Relaxed point defects in AsBiO3 (P-1)

Each is one defect in a periodic cell, named by the atoms that it adds and removes. Nearby atoms may have rearranged, and its site needn't be the most stable one. Unless it was free, the lattice is the bulk crystal's, which may come from another functional.

Ge in place of one As atom (As23Bi24GeO72, charge +1), loosely relaxed in r2SCAN:
120
Lattice="5.3894 -8.5215 0.0379 5.5642 8.5192 0.0262 0.7831 0.0112 20.7923" pbc="T T T"
O 4.02 -4.153 0.213
O 4.091 4.415 0.202
Bi 2.08 -2.804 0.949
Bi 7.544 -2.749 0.917
O 6.395 0.357 1.035
O 0.91 0.415 1.055
O 3.363 1.546 1.346
O 8.844 1.537 1.317
Bi 4.456 -0.413 1.702
Bi 9.941 -0.416 1.732
As 4.709 -4.388 1.905
O 5.544 -2.789 1.872
As 4.754 4.149 1.924
O 5.634 5.724 1.893
As 7.278 1.401 2.239
As 1.819 1.389 2.295
O 3.203 4.744 2.609
O 3.172 -3.878 2.659
O 2.506 0.018 3.225
O 7.997 0.063 3.205
O 5.225 -0.014 3.697
O 10.699 -0.09 3.76
O 4.814 3.755 4.641
As 5.77 -1.429 4.694
As 5.85 6.992 4.671
O 4.394 -5.61 5.105
O 7.216 2.493 5.062
Bi 8.319 -3.877 5.183
Bi 8.609 0.445 5.318
Bi 8.354 4.392 5.268
O 9.601 -1.719 5.426
O 4.165 -1.641 5.432
Bi 3.12 0.379 5.362
O 1.88 2.527 5.444
O 1.211 -0.603 5.923
O 6.671 -0.473 5.928
As 5.626 2.769 5.881
Ge 5.715 -5.61 6.275
O 6.363 4.155 6.789
O 6.148 -4.027 6.974
O 3.567 4.358 7.259
O 3.478 -4.271 7.375
O 5.397 -6.768 7.676
O 3.143 0.408 7.947
O 8.451 0.612 7.868
As 4.07 -2.788 8.169
As 4.192 5.754 8.157
Bi 1.246 -0.543 8.51
Bi 6.577 -0.323 8.606
O 5.603 1.689 8.564
O 2.362 -2.557 8.892
As 9.488 1.65 8.894
Bi 6.946 3.867 8.925
Bi 6.957 -4.436 8.996
O 7.975 -2.517 9.017
As 3.945 1.422 9.249
O 5.038 4.823 9.443
O 4.968 -3.587 9.531
O 10.277 0.443 9.911
O 4.572 0.068 10.237
O 1.85 0.04 10.57
O 7.376 0.126 10.591
O 6.679 -4.543 11.448
O 6.749 3.924 11.422
As 2.296 -1.319 11.64
As 7.794 -1.259 11.636
O 3.787 2.819 11.846
O 9.279 2.845 11.806
Bi 4.704 -3.692 12.068
Bi 4.802 4.796 12.054
Bi 10.652 0.634 12.195
O 6.2 7.136 12.341
O 6.189 -1.362 12.417
Bi 5.122 0.57 12.352
As 7.565 -5.52 12.696
As 7.676 2.966 12.652
O 8.766 -0.287 12.826
O 3.205 -0.356 12.896
O 8.178 -4.178 13.69
O 8.268 4.319 13.654
O 5.439 -4.284 14.047
O 5.527 4.24 14.029
O 5.01 0.408 14.895
O 10.537 0.476 14.873
As 5.998 -2.93 15.09
As 6.083 5.605 15.057
Bi 8.626 -0.485 15.419
O 2.11 1.525 15.385
O 7.543 1.505 15.396
Bi 3.082 -0.526 15.458
O 4.344 -2.739 15.827
Bi 3.402 3.801 15.763
Bi 8.862 3.796 15.779
O 4.436 5.805 15.799
As 5.873 -7.156 16.153
As 5.94 1.315 16.165
O 6.833 -3.946 16.292
O 6.917 4.607 16.27
O 1.019 -0.076 17.079
O 6.485 -0.12 17.114
O 3.708 -0.17 17.588
O 9.21 -0.124 17.555
O 3.151 3.741 18.226
O 8.614 3.748 18.254
As 9.928 -1.448 18.546
As 4.432 -1.487 18.581
As 6.973 -4.223 18.946
O 6.129 -5.814 18.957
O 6.199 2.723 18.962
As 7.059 4.305 18.964
Bi 1.796 0.335 19.095
Bi 7.267 0.322 19.108
O 8.371 -1.614 19.481
O 2.892 -1.613 19.552
O 5.323 -0.421 19.765
O 10.783 -0.392 19.774
Bi 9.685 2.649 19.932
Bi 4.206 2.682 19.931
O 7.66 -4.498 20.669
O 7.759 4.001 20.677

Ge in place of one As atom (As23Bi24GeO72, atomic moments summing to 0.8 μB), loosely relaxed in r2SCAN:
120
Lattice="5.3894 -8.5215 0.0379 5.5642 8.5192 0.0262 0.7831 0.0112 20.7923" pbc="T T T"
O 4.001 -4.062 0.194
O 4.088 4.464 0.191
Bi 2.056 -2.723 0.89
Bi 7.532 -2.716 0.925
O 0.943 0.374 1.057
O 6.419 0.373 1.084
O 3.367 1.586 1.339
O 8.845 1.583 1.371
Bi 4.455 -0.355 1.727
Bi 9.936 -0.355 1.771
As 4.682 -4.326 1.923
O 5.54 -2.746 1.904
As 4.765 4.196 1.922
O 5.631 5.773 1.901
As 1.806 1.433 2.277
As 7.281 1.434 2.303
O 3.119 -3.755 2.599
O 8.593 -3.751 2.632
O 2.539 0.125 3.27
O 8.011 0.129 3.302
O 5.258 0.119 3.704
O 10.735 0.123 3.745
O 4.814 -4.575 4.601
O 4.905 3.97 4.59
As 5.801 -1.297 4.696
As 5.879 7.232 4.709
O 7.392 2.767 5.036
O 7.311 -5.755 5.058
Bi 2.871 -3.764 5.1
Bi 8.342 -3.762 5.139
O 4.185 -1.465 5.442
Bi 3.156 0.554 5.401
Bi 8.618 0.577 5.432
O 9.656 -1.442 5.501
As 5.665 -5.558 5.822
As 5.744 2.964 5.798
O 1.228 -0.351 5.94
O 6.695 -0.355 5.961
O 6.24 -4.188 6.822
O 6.327 4.315 6.819
O 3.489 -4.254 7.203
O 3.584 4.263 7.189
O 3.06 0.436 7.955
O 8.414 0.583 7.97
As 4.046 -2.87 8.181
As 4.163 5.641 8.172
O 5.57 1.567 8.475
O 5.568 -6.914 8.571
Bi 1.113 -0.41 8.589
Bi 6.568 -0.417 8.595
Bi 6.996 3.81 8.848
Bi 6.91 -4.688 8.859
O 2.427 -2.711 8.976
O 7.931 -2.68 8.979
As 3.95 1.399 9.225
Ge 9.467 1.302 9.293
O 4.961 -3.803 9.441
O 5.043 4.678 9.432
O 4.511 0.015 10.226
O 10 -0.112 10.305
O 7.272 0.065 10.65
O 1.79 0.03 10.651
O 6.707 -4.668 11.405
O 6.758 3.829 11.377
As 2.331 -1.369 11.633
As 7.792 -1.349 11.635
O 9.28 2.728 11.683
O 3.822 2.732 11.862
Bi 4.75 -3.806 11.961
Bi 4.825 4.71 11.983
Bi 10.655 0.431 12.327
Bi 5.161 0.48 12.296
O 6.151 -1.509 12.363
O 6.271 6.989 12.416
As 7.694 2.861 12.576
As 7.584 -5.61 12.68
O 3.234 -0.425 12.905
O 8.703 -0.436 12.932
O 8.294 4.192 13.589
O 8.162 -4.232 13.658
O 5.422 -4.337 14.001
O 5.513 4.205 14.005
O 5.019 0.369 14.905
O 10.495 0.357 14.948
As 5.976 -2.976 15.027
As 6.069 5.551 15.043
Bi 3.093 -0.548 15.439
O 2.055 1.459 15.375
O 7.534 1.458 15.383
Bi 8.565 -0.553 15.466
Bi 8.866 3.734 15.723
Bi 3.38 3.759 15.722
O 4.323 -2.785 15.775
O 4.426 5.743 15.805
As 5.838 -7.226 16.181
As 5.93 1.305 16.161
O 6.922 4.535 16.233
O 6.817 -3.967 16.251
O 1.003 -0.119 17.131
O 6.482 -0.109 17.15
O 3.726 -0.113 17.562
O 9.199 -0.116 17.594
O 8.619 3.731 18.239
O 3.14 3.758 18.215
As 4.454 -1.429 18.547
As 9.93 -1.427 18.584
As 6.968 -4.195 18.935
O 6.195 2.74 18.949
As 7.064 4.316 18.918
O 6.116 -5.78 18.959
Bi 1.8 0.353 19.11
Bi 7.275 0.354 19.134
O 2.892 -1.59 19.479
O 8.366 -1.587 19.513
O 5.316 -0.381 19.773
O 10.789 -0.375 19.811
Bi 4.203 2.723 19.928
Bi 9.684 2.713 19.957
O 7.742 4.055 20.647
O 7.652 -4.459 20.661

Ge in place of one As atom (As47Bi48GeO144, charge -1), relaxed in r2SCAN:
240
Lattice="10.8663 -8.5226 0.0699 11.041 8.518 0.0583 0.7831 0.0112 20.7923" pbc="T T T"
O 9.464 -4.027 0.23
O 9.551 4.481 0.221
O 15.037 4.467 0.245
O 14.955 -4.05 0.259
Bi 7.541 -2.699 0.904
Bi 7.601 5.81 0.929
Bi 13.008 -2.721 0.978
O 0.943 0.383 1.042
Bi 13.108 5.804 0.952
O 6.423 0.408 1.066
O 11.9 0.404 1.103
O 17.378 0.397 1.149
O 3.366 1.598 1.33
O 8.851 1.608 1.355
O 14.336 1.594 1.398
O 19.816 1.603 1.417
Bi 4.462 -0.336 1.728
Bi 20.884 -0.352 1.834
Bi 9.942 -0.333 1.76
Bi 15.427 -0.345 1.824
O 5.544 -2.735 1.886
As 10.239 4.211 1.947
O 11.113 5.781 1.918
As 10.144 -4.311 2.003
As 15.613 -4.332 2.004
O 16.479 -2.753 1.987
O 11.016 -2.735 1.96
As 15.733 4.202 1.973
As 12.671 -7.093 2.345
As 12.773 1.446 2.334
As 7.288 1.451 2.296
As 18.26 1.446 2.371
O 8.564 -3.707 2.614
O 8.687 4.808 2.629
O 14.039 -3.775 2.656
O 14.174 4.775 2.657
O 2.556 0.111 3.244
O 8.034 0.141 3.279
O 13.502 0.129 3.319
O 19.009 0.144 3.342
O 5.282 0.135 3.687
O 10.753 0.145 3.726
O 16.229 0.136 3.789
O 21.719 0.1 3.797
O 10.274 -4.527 4.514
O 15.884 3.935 4.637
O 10.378 3.973 4.61
O 15.736 -4.589 4.662
As 5.842 -1.301 4.662
As 11.305 -1.277 4.717
As 11.403 7.2 4.718
As 16.752 -1.287 4.81
O 7.406 2.796 5.009
O 12.878 2.806 5.044
O 12.847 -5.91 5.069
Bi 8.394 -3.745 5.096
O 18.394 2.776 5.106
Bi 8.436 4.77 5.136
Bi 13.707 -3.918 5.21
Bi 13.958 4.773 5.155
O 4.247 -1.506 5.406
Bi 3.183 0.583 5.378
Bi 8.654 0.57 5.422
O 9.69 -1.431 5.47
O 15.125 -1.429 5.531
Bi 14.142 0.565 5.461
Bi 19.676 0.597 5.517
O 9.815 7.074 5.51
Ge 11.033 -5.696 5.764
As 5.755 2.965 5.781
As 11.245 2.983 5.815
O 1.302 -0.418 5.918
O 6.736 -0.364 5.943
As 16.744 2.947 5.852
O 12.198 -0.341 5.984
O 17.653 -0.367 6.066
O 11.731 -4.275 6.808
O 6.219 -4.207 6.833
O 6.328 4.329 6.806
O 11.8 4.342 6.849
O 8.965 -4.252 7.227
O 9.058 4.243 7.228
O 14.456 -4.336 7.284
O 14.527 4.238 7.268
O 3.052 0.444 7.936
O 8.522 0.439 7.954
O 14.004 0.439 7.985
O 19.493 0.44 8.016
As 4.075 -2.898 8.173
As 9.553 -2.879 8.193
As 15.027 -2.909 8.208
As 9.635 5.627 8.2
O 11 -7.012 8.501
Bi 1.136 -0.465 8.532
O 5.595 1.527 8.454
O 11.07 1.517 8.473
O 16.549 1.519 8.5
Bi 6.593 -0.457 8.561
Bi 12.08 -0.468 8.588
Bi 17.552 -0.458 8.598
Bi 6.937 -4.686 8.835
Bi 12.379 -4.716 8.795
Bi 6.995 3.821 8.839
Bi 12.477 3.818 8.87
O 7.926 -2.695 8.986
O 13.4 -2.707 8.967
O 8.013 5.8 8.987
O 13.5 5.794 9.039
As 3.969 1.385 9.204
As 9.446 1.376 9.224
As 14.925 1.38 9.252
As 20.411 1.37 9.297
O 10.446 -3.81 9.459
O 15.926 -3.807 9.504
O 10.533 4.699 9.469
O 16.029 4.708 9.5
O 4.491 -0.016 10.203
O 9.964 -0.021 10.227
O 15.441 -0.015 10.255
O 20.919 -0.03 10.3
O 1.753 0.024 10.616
O 7.229 0.038 10.637
O 12.708 0.034 10.666
O 18.182 0.043 10.705
O 6.678 -4.685 11.413
O 6.758 3.832 11.404
O 12.233 3.838 11.437
O 12.153 -4.689 11.46
As 2.285 -1.361 11.621
As 7.768 -1.351 11.636
As 13.245 -1.355 11.664
As 18.72 -1.347 11.696
O 9.198 -5.777 11.89
O 14.673 -5.782 11.932
O 9.281 2.743 11.88
O 14.757 2.752 11.903
Bi 10.227 -3.802 12.003
Bi 15.683 -3.806 12.048
Bi 10.294 4.722 12.014
Bi 15.783 4.722 12.036
Bi 5.138 0.478 12.261
Bi 10.621 0.475 12.283
Bi 16.1 0.474 12.309
O 6.143 -1.502 12.393
O 11.621 -1.505 12.422
Bi 21.569 0.473 12.358
O 11.7 7.013 12.434
O 17.094 -1.503 12.453
As 13.046 -5.611 12.719
As 7.661 2.91 12.672
As 13.139 2.914 12.699
As 18.619 2.911 12.739
O 3.21 -0.416 12.888
O 8.691 -0.413 12.908
O 14.169 -0.422 12.935
O 19.642 -0.419 12.981
O 8.226 4.298 13.644
O 8.135 -4.219 13.655
O 13.614 -4.222 13.693
O 13.699 4.298 13.678
O 10.862 -4.293 14.065
O 16.346 -4.301 14.094
O 10.954 4.221 14.057
O 16.426 4.223 14.089
O 4.998 0.392 14.899
O 10.482 0.397 14.923
As 5.959 -2.938 15.047
O 15.961 0.389 14.963
O 21.434 0.391 15.001
As 11.438 -2.936 15.077
As 16.914 -2.94 15.107
As 11.529 5.577 15.076
Bi 3.069 -0.529 15.427
Bi 8.553 -0.526 15.446
O 7.516 1.482 15.397
O 13.002 1.478 15.43
O 12.908 -7.04 15.452
Bi 14.034 -0.532 15.483
Bi 19.506 -0.533 15.521
O 18.478 1.476 15.47
Bi 8.761 -4.723 15.747
Bi 8.844 3.793 15.744
Bi 14.232 -4.729 15.785
O 4.315 -2.747 15.817
O 9.793 -2.74 15.846
Bi 14.326 3.787 15.77
O 9.884 5.77 15.842
O 15.272 -2.748 15.878
As 11.299 -7.209 16.215
As 5.91 1.312 16.164
As 11.393 1.313 16.194
As 16.869 1.309 16.233
O 6.814 -3.925 16.261
O 12.291 -3.92 16.298
O 6.904 4.599 16.256
O 12.382 4.587 16.29
O 0.991 -0.109 17.12
O 6.472 -0.11 17.138
O 11.95 -0.109 17.171
O 17.427 -0.112 17.211
O 3.714 -0.102 17.558
O 9.2 -0.083 17.573
O 14.669 -0.109 17.618
O 20.144 -0.108 17.655
O 8.519 -4.747 18.248
O 8.606 3.775 18.246
O 13.992 -4.763 18.29
O 14.082 3.74 18.278
As 4.448 -1.423 18.537
As 9.927 -1.411 18.552
As 15.397 -1.429 18.606
As 10.009 7.094 18.567
As 6.959 -4.183 18.931
O 6.19 2.76 18.947
As 7.047 4.341 18.935
O 11.583 -5.772 19.007
As 12.438 -4.19 18.984
O 17.147 2.748 19.015
O 11.665 2.75 18.993
As 12.531 4.326 18.969
Bi 1.792 0.355 19.107
Bi 7.273 0.362 19.118
Bi 12.751 0.355 19.158
Bi 18.226 0.354 19.197
O 2.89 -1.582 19.481
O 8.359 -1.575 19.474
O 13.835 -1.582 19.542
O 19.317 -1.582 19.58
O 5.318 -0.377 19.761
O 10.785 -0.371 19.791
O 16.266 -0.384 19.831
O 21.744 -0.389 19.865
Bi 9.583 -5.77 19.979
Bi 15.063 -5.787 20.002
Bi 9.666 2.738 19.96
Bi 15.154 2.72 19.993
O 13.128 -4.461 20.705
O 7.64 -4.447 20.659
O 7.732 4.063 20.66
O 13.218 4.058 20.693
